Relaxed structures: amorphous Si49S51

A learned potential made each cell by melting and quenching, and DFT then relaxed it at 0 K.

A cell of the glass, with its volume free (51 S and 49 Si atoms), relaxed in r2SCAN+rVV10:
100
Lattice="14.0049 0 0 0 14.0049 0 0 0 14.0049" pbc="T T T"
S 6.519 2.794 0.014
S 3.21 4.348 0.096
Si 13.613 4.381 0.104
Si 11.63 5.535 0.245
Si 11.43 8.864 0.208
S 12.899 11.926 0.443
Si 9.958 3.95 0.648
Si 1.535 5.561 0.648
S 9.31 13.407 0.743
Si 3.102 8.352 0.79
Si 9.216 8.429 0.882
S 8.207 10.29 1.108
S 0.204 0.889 1.392
S 11.018 2.195 1.389
Si 13.074 2.695 1.65
S 4.684 7.112 1.563
Si 6.435 3.989 1.817
Si 4.293 5.037 1.802
S 12.654 8.548 1.941
Si 11.741 6.62 2.344
Si 8.604 4.907 2.385
S 2.316 9.586 2.369
S 5.143 12.728 2.365
Si 9.426 7.08 2.786
Si 1.565 5.913 2.933
S 7.881 1.114 3.226
S 5.897 9.473 3.35
S 3.113 4.538 3.548
Si 6.437 2.626 3.688
S 13.282 3.308 3.715
Si 13.385 5.474 3.669
Si 1.906 8.058 3.833
Si 6.211 13.951 3.767
Si 5.424 11.423 4.004
S 9.376 4.107 4.289
S 4.821 1.452 4.4
S 9.201 8.193 4.611
S 6.395 5.949 4.793
S 12.636 9.833 5.122
S 6.873 12.489 5.136
Si 7.423 4.092 5.156
S 3.51 7.496 5.182
Si 4.821 9.13 5.167
Si 0.096 8.304 5.444
S 3.819 10.986 5.368
S 13.316 6.257 5.667
Si 7.611 7.397 5.798
Si 11.171 12.836 6.263
S 6.344 8.895 6.657
S 12.683 0.34 6.862
Si 11.95 10.688 7.035
S 7.197 3.382 7.139
S 1.095 8.544 7.319
S 8.563 6.551 7.5
S 9.354 13.34 7.463
S 10.038 9.853 7.704
Si 7.003 5.247 8.152
S 4.976 5.978 8.166
Si 13.879 10.029 8.25
S 1 11.865 8.181
Si 13.615 13.464 8.518
S 1.202 0.926 8.955
S 11.77 7.467 9.132
Si 9.811 13.834 9.449
Si 10.654 9.242 9.624
S 9.791 2.033 9.751
Si 4.879 6.878 10.102
S 5.08 9.025 10.125
Si 11.937 13.052 10.211
Si 7.48 4.734 10.342
S 0.021 5.406 10.394
Si 13.999 9.47 10.518
S 8.815 8.777 10.663
S 6.648 0.882 10.842
S 9.515 5.279 10.792
Si 13.057 7.3 10.844
Si 8.007 2.529 10.896
Si 12.012 10.759 10.941
Si 0.825 1.251 10.958
S 2.957 6.823 11.015
S 12.803 2.185 11.084
Si 8.345 13.59 11.269
S 1.93 2.955 11.549
S 6.004 5.705 11.527
Si 3.418 8.854 11.489
S 1.757 10.211 11.496
Si 9.455 7.13 11.839
Si 0.044 3.894 11.895
S 7.727 11.705 12.036
Si 11.774 0.5 12.181
S 1.039 13.57 12.226
Si 11.617 7.196 12.654
Si 9.546 0.631 13.019
Si 8.524 2.751 13.193
Si 11.402 10.946 13.209
S 4.259 9.466 13.385
S 8.202 7.019 13.583
Si 9.136 11.586 13.671
Si 13.432 13.846 13.67
S 1.428 7.492 13.753

A cell of the glass, with its volume free (51 S and 49 Si atoms), relaxed in r2SCAN+rVV10:
100
Lattice="13.5072 0 0 0 13.5072 0 0 0 13.5072" pbc="T T T"
Si 9.186 1.763 0.046
S 4.021 9.996 0.081
S 3.759 3.303 0.158
Si 13.324 2.175 0.409
S 6.698 4.467 0.646
Si 10.632 7.081 0.569
S 1.618 8.166 0.633
Si 0.14 6.667 0.917
Si 7.42 11.611 1.082
Si 12.106 0.059 1.157
Si 1.925 2.974 1.202
Si 10.288 4.925 1.263
Si 3.215 6.902 1.257
Si 8.646 8.105 1.291
Si 4.927 8.513 1.29
S 9.057 10.227 1.524
Si 10.51 1.61 1.924
Si 11.969 3.435 1.914
S 12.136 7.838 1.88
Si 1.107 4.946 2.225
S 3.75 12.223 2.375
S 5.956 1.273 2.611
S 2.37 1.864 3.015
Si 7.209 13.035 2.994
S 2.789 5.954 3.141
S 5.616 9.163 3.217
Si 9.156 5.266 3.288
S 8.35 7.247 3.266
Si 4.052 0.61 3.352
Si 11.575 12.709 3.398
Si 9.436 0.39 3.591
S 7.596 3.802 3.603
S 13.136 4.178 3.593
Si 4.766 11.021 3.822
S 11.593 10.638 3.956
S 1.305 10.433 4.172
S 6.388 12.069 4.746
S 12.943 13.455 4.899
S 10.225 4.837 5.13
Si 13.181 11.338 5.221
Si 8.721 3.336 5.33
S 4.645 4.095 5.332
Si 3.056 10.678 5.366
S 9.293 1.29 5.567
S 8.741 9.602 5.628
Si 3.73 0.632 5.765
S 2.093 1.971 6.397
S 6.219 7.185 6.428
S 2.917 8.801 6.412
S 2.938 12.354 6.706
Si 5.79 3.156 6.847
Si 3.121 3.741 6.795
S 5.571 1.059 6.858
S 11.977 8.533 6.929
Si 7.458 8.799 7.097
S 7.733 3.795 7.222
S 1.973 5.428 7.336
Si 10.103 9.466 7.262
Si 4.761 8.421 7.376
Si 12.611 10.551 7.394
S 5.91 10.149 7.733
S 10.711 11.442 7.792
S 12.281 1.931 8.591
S 4.448 3.666 8.605
S 8.87 8.389 8.637
Si 3.362 5.653 8.979
S 0.334 10.521 9.122
S 4.255 7.527 9.277
S 1.731 0.419 9.413
S 9.934 4.225 9.778
S 6.511 12.687 9.812
S 9.539 0.454 9.852
Si 13.216 0.786 10.208
S 3.612 11.095 10.214
Si 11.543 2.822 10.391
Si 12.922 11.936 10.536
S 6.928 5.611 10.66
S 6.87 2.349 10.932
S 1.615 3.365 10.865
S 0.768 6.8 10.865
Si 7.797 0.388 10.986
Si 2.443 12.72 10.974
Si 8.291 3.99 11.105
Si 2.318 5.347 11.055
Si 5.092 12.185 11.28
Si 10.568 1.178 11.645
S 11.265 11.017 11.575
Si 13.209 3.44 11.86
S 7.001 9.312 11.874
S 11.11 6.988 11.991
S 3.922 0.237 12.145
S 0.875 11.953 12.165
Si 12.955 5.865 12.308
Si 6.045 5.813 12.621
Si 10.85 12.703 12.835
Si 3.704 5.366 12.998
Si 5.902 10.799 12.96
Si 8.5 13.103 13.118
Si 8.636 3.969 13.403
Si 6.746 7.879 13.459

A cell of the glass, with its volume free (51 S and 49 Si atoms), relaxed in r2SCAN+rVV10:
100
Lattice="13.6504 0 0 0 13.6504 0 0 0 13.6504" pbc="T T T"
Si 2.628 10.697 0.105
S 11.209 3.848 0.424
S 4.862 4.142 1.118
S 9.473 0.811 1.328
S 8.076 5.486 1.301
Si 7.52 1.717 1.434
S 0.734 2.912 1.376
Si 2.968 0.297 1.498
S 12.886 9.568 1.573
Si 1.394 12.272 1.572
S 13.052 13.193 1.558
Si 5.709 11.415 1.745
S 13.025 6.145 1.894
Si 11.686 7.824 1.905
Si 10.319 2.687 1.985
Si 3.184 9.365 2.069
S 7.81 11.569 2.223
S 5.308 9.333 2.266
Si 8.266 3.689 2.438
S 2.677 7.05 2.421
Si 13.415 1.416 2.598
Si 2.319 2.201 2.631
Si 4.473 12.991 2.976
Si 4.114 3.679 3.052
Si 6.238 0.822 3.253
Si 0.643 7.012 3.346
Si 1.876 10.845 3.416
S 11.702 2.23 3.546
Si 0.152 9.298 3.535
S 10.661 7.897 3.816
S 11.133 11.35 3.98
Si 7.558 12.771 4.047
Si 3.707 5.752 4.084
S 1.176 1.298 4.225
Si 5.809 2.815 4.411
S 7.622 3.975 4.449
S 5.496 6.751 4.521
Si 11.848 9.496 4.691
Si 3.424 11.891 4.805
S 0.37 5.644 4.967
S 9.204 13.643 5.096
Si 4.892 10.325 5.717
Si 9.994 11.764 5.729
Si 6.851 11.489 5.853
Si 2.262 5.853 5.965
Si 4.664 8.064 6.05
S 2.519 8.008 6.131
S 4.751 2.97 6.244
S 8.546 10.239 6.157
S 2.93 12.932 6.613
S 12.1 9.421 6.829
S 13.036 13.025 6.895
S 7.627 6.627 7.222
Si 11.611 11.464 7.362
Si 4.457 11.693 7.547
S 6.353 12.732 7.55
S 9.722 4.25 7.66
Si 5.733 7.323 7.995
Si 5.677 3.732 8.098
S 9.943 0.694 8.221
S 12.581 2.589 8.339
Si 7.758 4.807 8.34
Si 2.556 5.158 8.278
Si 12.096 0.541 8.399
Si 10.491 2.663 8.836
S 2.195 3.084 8.904
S 6.487 9.123 9.039
Si 4.648 5.594 9.138
S 12.643 5.862 9.068
S 1.427 8.532 9.225
S 5.56 1.955 9.348
S 3.579 11.191 9.44
Si 1 6.45 9.546
S 9.788 7.899 9.663
Si 11.349 11.598 9.74
Si 3.718 2.443 10.296
S 9.276 11.323 10.26
S 12.442 13.328 10.325
Si 5.071 9.971 10.374
S 7.6 5.119 10.474
Si 11.139 6.449 10.499
S 10.149 2.746 10.926
S 12.164 10.026 10.893
Si 10.107 9.504 11.016
S 2.813 0.7 11.234
Si 9.577 4.785 11.189
Si 2.186 8.369 11.19
S 1.616 6.349 11.61
S 4.278 8.369 11.551
S 6.211 11.176 11.734
S 4.103 3.862 11.836
S 12.206 7.125 12.236
S 1.322 10.032 12.225
S 7.087 2.114 13.018
S 9.321 9.11 12.98
Si 3.97 0.453 13.057
Si 4.804 11.842 13.226
Si 5.01 2.574 13.254
Si 9.653 5.252 13.52
Si 10.534 7.422 13.543

A cell of the glass, with its volume free (51 S and 49 Si atoms), relaxed in r2SCAN+rVV10:
100
Lattice="13.3211 0 0 0 13.3211 0 0 0 13.3211" pbc="T T T"
S 4.324 4.43 0.012
S 6.131 7.455 0.002
S 7.926 10.651 0.111
Si 5.818 11.059 0.124
Si 2.988 8.16 0.305
S 11.207 3.663 0.716
Si 4.459 6.321 0.937
S 10.439 7.128 1.029
S 2.553 0.898 1.065
Si 9.723 5.145 1.209
Si 1.489 9.789 1.22
Si 1.137 12.68 1.301
S 12.504 0.083 1.43
S 5.935 1.849 1.482
S 12.972 8.94 1.879
S 1.079 4.274 2.017
Si 4.346 0.665 2.314
Si 5.417 11.74 2.391
Si 12.393 3.603 2.515
S 7.556 8.64 2.754
Si 5.374 5.526 2.949
S 1.701 11.251 2.938
Si 6.321 3.234 3.127
S 4.495 9.899 3.101
Si 12.59 1.37 3.211
S 7.348 12.14 3.174
Si 9.403 4.834 3.521
S 10.217 10.7 3.451
S 8.395 2.927 3.578
Si 2.226 3.968 3.841
Si 0.137 9.775 3.764
Si 8.193 10.256 4.032
Si 3.589 1.936 4.127
S 11.46 4.736 4.091
Si 6.683 7.2 4.067
S 3.637 5.56 4.194
S 10.898 0.854 4.435
S 1.324 8.244 4.609
S 5.458 2.56 4.97
Si 11.679 10.61 5.027
Si 0.651 0.991 5.08
Si 8.508 6.335 5.151
Si 4.48 9.712 5.249
S 2.693 0.363 5.26
S 1.012 4.658 5.442
Si 12.193 12.875 5.592
S 9.622 7.993 5.685
S 5.529 7.92 5.751
Si 2.368 9.242 6.199
Si 7.399 10.667 6.232
S 5.351 11.385 6.192
Si 0.495 2.876 6.537
S 8.364 12.58 6.58
S 1.567 11.14 6.724
S 7.638 5.254 6.806
Si 11.661 9.331 7.087
S 11.797 3.091 7.258
S 12.538 7.385 7.511
S 3.67 2.905 7.68
S 2.703 7.817 7.76
Si 11.915 12.814 7.901
Si 13.19 10.816 8.041
Si 7.728 9.198 8.066
Si 9.691 12.146 8.206
Si 7.512 6.754 8.352
Si 1.627 3.375 8.512
Si 9.941 9.847 8.585
S 5.339 0.31 8.831
Si 12.153 1.642 8.8
Si 0.832 7.885 8.849
Si 4.847 2.349 9.298
S 9.383 6.541 9.386
S 6.713 3.404 9.571
S 0.735 1.663 9.714
S 0.603 9.823 9.788
Si 6.633 10.344 9.892
S 10.412 2.082 10.012
Si 6.213 5.452 9.98
S 4.088 5.8 10.037
Si 9.617 0.119 10.159
S 4.801 9.23 10.393
Si 6.271 12.639 10.465
Si 10.397 10.398 10.837
Si 0.73 6.527 10.913
S 3.732 2.291 11.117
S 11.971 6.055 11.146
Si 8.852 7.533 11.224
S 11.155 12.357 11.215
S 7.894 0.358 11.383
Si 3.38 4.361 11.421
Si 8.245 9.847 11.464
S 1.298 4.623 11.662
Si 7.299 6.057 12.03
S 4.969 12.588 12.191
Si 10.88 7.484 12.29
S 11.635 9.454 12.31
S 1.198 7.913 12.51
Si 4.839 9.138 12.51
S 1.338 11.282 13.027
S 8.023 4.499 13.302

A cell of the glass, with its volume free (51 S and 49 Si atoms), relaxed in r2SCAN+rVV10:
100
Lattice="13.522 0 0 0 13.522 0 0 0 13.522" pbc="T T T"
Si 4.007 2.337 0.044
Si 11.155 1.98 0.051
S 13.025 3.03 0.083
S 12.463 12.267 0.069
S 9.356 3.17 0.283
Si 8.987 11.304 0.362
S 3.175 0.459 0.627
Si 11.251 10.686 0.715
Si 4.444 8.967 0.798
S 8.797 13.425 0.774
Si 13.393 6.449 0.952
Si 6.737 8.476 1.013
S 9.741 6.351 1.276
Si 11.425 7.682 1.316
S 3.891 10.896 1.509
Si 10.417 0.794 1.93
S 4.757 2.9 1.968
S 6.363 6.545 1.955
Si 7.778 10.228 2.186
Si 4.367 7.248 2.402
Si 4.244 0.868 2.453
S 3.026 5.55 2.676
S 6.213 0.108 2.771
S 1.589 8.571 2.814
Si 11.49 9.566 2.789
Si 1.122 6.476 2.883
S 0.81 11.796 3.039
S 9.706 2.344 3.271
S 11.392 13.13 3.406
Si 4.261 10.767 3.63
Si 6.441 11.625 3.594
Si 0.142 9.889 3.75
Si 9.398 9.939 3.865
S 2.942 0.711 4.167
Si 2.492 12.138 4.336
S 13.369 5.812 4.417
Si 4.25 8.547 4.365
Si 10.565 1.081 4.755
Si 8.21 11.64 5.229
S 9.181 8.3 5.273
Si 2.574 8.023 5.87
S 5.84 8.643 5.854
Si 1.025 9.797 5.946
S 12.073 1.951 6.024
Si 8.893 0.231 6.127
S 7.295 1.687 6.067
Si 1.138 6.177 6.111
S 1.913 11.723 6.359
S 1.841 4.196 6.483
Si 8.921 9.922 6.66
S 10.9 10.828 6.816
S 5.052 5.676 6.96
S 4.422 2.39 7.181
Si 4.453 7.731 7.222
S 13.275 6.752 7.642
Si 3.619 4.287 7.675
Si 0.053 8.868 7.818
Si 11.159 1.821 7.969
Si 6.406 2.125 7.978
S 9.734 0.213 8.082
S 10.482 3.821 8.462
Si 11.642 9.89 8.589
Si 8.573 9.193 8.9
S 7.055 3.833 9.104
S 1.727 9.333 9.075
S 6.352 0.387 9.213
S 10.454 8.191 9.176
S 7.179 7.648 9.316
Si 5.198 8.529 9.289
S 5.253 10.659 9.272
S 0.076 12.953 9.263
Si 12.597 1.265 9.754
S 0.416 2.983 9.818
S 3.373 4.584 9.772
Si 9.018 3.54 9.995
S 8.68 10.877 10.222
Si 12.416 11.41 10.246
S 3.064 0.911 10.399
Si 2.381 2.912 10.684
Si 0.626 9.907 10.799
Si 5.146 0.849 10.918
S 9 1.624 10.882
S 4.124 7.702 10.966
S 12.768 6.042 11.06
S 9.06 5.363 11.232
Si 5.572 10.83 11.41
Si 10.977 0.953 11.479
Si 13.279 7.97 11.864
Si 10.929 12.164 11.913
Si 3.848 9.461 12.146
Si 7.752 10.258 12.08
S 2.064 10.707 12.149
S 5.689 2.45 12.202
S 5.642 12.778 12.231
S 2.528 3.64 12.725
S 7.822 8.185 12.677
S 11.382 8.816 12.89
Si 12.424 4.985 12.957
Si 10.096 4.998 13.105
S 1.223 7.629 13.318

A cell of the glass, with its volume free (51 S and 49 Si atoms), relaxed in r2SCAN+rVV10:
100
Lattice="14.0189 0 0 0 14.0189 0 0 0 14.0189" pbc="T T T"
Si 12.382 10.507 0.019
S 0.693 1.883 0.205
S 11.162 2.671 0.246
Si 6.145 4.527 0.168
Si 12.713 1.139 0.382
S 0.421 10.984 0.457
Si 2.135 7.653 0.624
Si 4.215 8.654 0.573
S 7.357 9.505 0.606
Si 5.62 13.283 0.729
Si 3.819 2.272 1.002
S 7.073 6.179 1.167
Si 12.609 6.556 1.242
S 5.594 3.229 1.746
Si 0.446 5.177 1.66
Si 0.92 9.318 1.737
S 11.392 9.968 1.833
Si 10.696 5.665 2.091
S 4.499 11.96 2.135
S 6.866 0.127 2.213
S 2.317 6.15 2.162
S 12.489 0.197 2.266
Si 10.945 3.33 2.328
Si 12.857 8.505 2.446
Si 4.22 9.719 2.704
Si 2.53 2.039 2.991
Si 0.591 3.396 3.146
Si 12.685 2.07 3.33
S 9.144 2.615 3.343
S 2.199 9.772 3.405
S 1.847 0.054 3.511
Si 6.092 12.64 3.512
S 7.377 11.024 3.847
Si 10.811 6.783 4.162
S 12.643 7.91 4.471
Si 5.692 9.852 4.596
S 7.524 5.28 4.7
S 3.686 2.389 4.79
S 9.342 8.194 4.825
Si 9.184 3.98 4.99
S 0.636 4.318 5.079
S 11.077 4.969 5.282
S 5.301 13.429 5.282
S 12.468 1.579 5.397
Si 2.19 0.959 5.452
Si 0.377 2.389 5.974
Si 8.019 6.955 5.984
S 2.463 11.4 6.031
Si 4.599 11.478 5.954
Si 6.056 8.312 6.359
S 4.178 7.644 6.574
S 8.986 2.85 6.777
Si 2.22 13.215 7.13
S 9.253 6.399 7.698
S 6.34 4.784 7.843
S 6.971 9.649 7.871
S 0.194 13.136 7.972
S 4.457 1.973 8.104
Si 8.429 4.471 8.07
Si 5.54 11.215 8.08
Si 0.29 3.006 8.219
S 1.149 4.985 8.247
S 6.688 12.986 8.647
S 12.202 3.035 8.702
Si 5.14 0.294 9.297
Si 3.28 12.922 9.267
S 3.928 10.895 9.485
S 9.109 3.68 9.95
Si 5.878 5.046 9.918
Si 1.105 13.54 9.9
Si 4.666 2.989 10.003
Si 1.024 1.803 10.111
S 5.279 7.095 10.203
Si 1.284 5.021 10.369
Si 12.837 2.374 10.636
S 5.858 1.444 10.943
S 1.914 7.008 10.899
S 11.433 0.814 11.149
Si 2.621 3.177 11.058
Si 7.799 4.775 11.221
S 7.099 9.824 11.196
S 8.58 6.73 11.588
Si 13.418 4.379 11.724
S 11.828 5.818 11.667
Si 6.704 7.757 11.655
S 0.296 12.693 11.71
S 12.093 9.102 12.432
Si 12.56 13.676 12.554
Si 1.068 6.691 12.82
S 7.598 3.531 12.97
Si 12.804 7.169 13.004
S 4.47 5.25 13.068
Si 6.349 10.527 13.054
S 6.786 12.601 13.102
S 4.207 10.267 13.156
S 11.224 12.126 13.223
Si 2.968 3.675 13.296
Si 0.687 4.109 13.672
S 4.129 0.464 13.869
Si 6.256 7.745 14.009
